Relaxed point defects in BiAlB2O6 (R-3)

Each is one defect in a periodic cell, named by the atoms that it adds and removes. Nearby atoms may have rearranged, and its site needn't be the most stable one. Unless it was free, the lattice is the bulk crystal's, which may come from another functional.

One O vacancy (Al13B26Bi13O77), relaxed in r2SCANh:
129
Lattice="9.5237 -2.7492 5.1504 -7.1427 -6.8731 5.1504 2.3809 -9.6224 -5.1504" pbc="T T T"
Al 0.011 -10.983 -2.557
Al 2.384 -6.866 -2.55
Al 4.741 -11.006 -2.545
B 0.015 -13.74 -1.499
B 2.39 -9.619 -1.476
B 7.165 -9.646 -1.487
O 1.906 -8.337 -1.452
B -0.009 -5.508 -1.489
O -0.466 -12.46 -1.422
O 4.295 -12.465 -1.359
O 1.51 -10.672 -1.402
O 6.292 -10.701 -1.445
O -1.048 -9.866 -1.415
O 3.743 -9.842 -1.396
O 3.891 -6.554 -1.437
O 1.341 -5.736 -1.44
Bi 2.382 -12.376 0.01
Bi 7.14 -12.387 0.049
Bi 0.002 -8.258 0.016
Bi 4.769 -8.255 0.029
Bi 2.317 -4.113 0.038
Bi -2.333 -12.352 0.057
O 0.446 -4.05 1.437
O -1.896 -16.412 1.495
B -2.376 -15.132 1.529
B 2.384 -15.149 1.546
O -3.722 -14.865 1.463
O 1.041 -14.901 1.481
O 5.798 -14.918 1.494
O -1.491 -14.08 1.492
O 3.279 -14.115 1.503
O 8.007 -14.065 1.503
O -4.282 -12.273 1.487
O 0.466 -12.286 1.498
O 5.259 -12.302 1.489
O 9.96 -12.261 1.501
B 0.004 -11 1.539
B 4.762 -11.02 1.53
B 9.488 -10.99 1.546
O -1.349 -10.763 1.485
O 3.409 -10.804 1.493
O 8.139 -10.75 1.485
O 5.619 -9.951 1.482
O -3.889 -9.933 1.487
O 0.878 -9.947 1.496
O 10.375 -9.933 1.484
O -1.9 -8.16 1.475
O 2.865 -8.167 1.477
O 7.606 -8.164 1.497
B -2.384 -6.879 1.503
B 2.383 -6.881 1.523
B 7.133 -6.878 1.534
O 1.028 -6.661 1.474
O 5.785 -6.648 1.517
O -1.519 -5.818 1.465
O 3.245 -5.819 1.487
O 5.236 -4.052 1.475
B 0.006 -2.73 1.543
O 3.369 -2.576 1.501
O -1.361 -2.525 1.497
O 0.881 -1.723 1.592
Al 0.01 -13.766 2.603
Al 4.768 -13.798 2.61
Al -2.391 -9.616 2.608
Al 2.386 -9.632 2.601
Al 7.12 -9.623 2.615
Al -0.002 -5.506 2.58
Al 4.756 -5.497 2.611
O 8.495 -4.342 3.644
B 7.166 -4.092 3.642
O 1.384 -16.751 3.677
O 6.186 -16.698 3.679
O -0.448 -15.233 3.73
O 6.256 -13.457 3.737
O 1.501 -13.439 3.711
O 3.734 -12.66 3.72
O -1.03 -12.605 3.747
B -2.39 -12.364 3.685
B 2.389 -12.401 3.664
B 7.124 -12.39 3.683
O -2.857 -11.081 3.718
O 1.925 -11.109 3.719
O 6.644 -11.107 3.718
O -5.639 -9.297 3.69
O -0.876 -9.309 3.703
O 3.885 -9.305 3.721
O 8.642 -9.315 3.723
O 1.349 -8.488 3.726
O 6.109 -8.48 3.726
O -3.43 -8.449 3.726
B -0.003 -8.254 3.668
B -4.792 -8.227 3.674
B 4.763 -8.249 3.684
O -0.482 -6.969 3.709
O 4.279 -6.964 3.737
O 9.045 -6.969 3.685
O -5.259 -6.933 3.691
O -3.233 -5.182 3.673
O 1.501 -5.183 3.699
O 6.254 -5.117 3.732
O -1.018 -4.35 3.696
O 3.726 -4.364 3.736
B 2.377 -4.13 3.694
O 6.732 -2.776 3.702
B 4.841 -16.59 3.82
O 4.261 -15.361 3.76
Bi 4.68 -18.922 5.003
Bi 0.003 -11.033 5.139
Bi -2.421 -6.841 5.124
Bi 2.369 -15.114 5.21
Bi 4.746 -11.005 5.169
Bi 2.384 -6.869 5.168
Bi 7.181 -6.824 5.181
O -1.577 -8.591 6.539
O 3.411 -13.511 6.611
O 0.873 -12.704 6.593
O 2.84 -10.89 6.599
B -2.429 -9.665 6.641
O 5.785 -9.413 6.607
O 3.252 -8.549 6.62
O 5.266 -6.786 6.605
B 4.765 -13.741 6.677
B 2.374 -9.604 6.673
O 1.027 -9.36 6.671
O 0.468 -6.822 6.658
B 4.77 -5.51 6.683
Al -0.156 -8.281 7.608
Al 2.374 -12.356 7.738
Al 4.784 -8.246 7.71
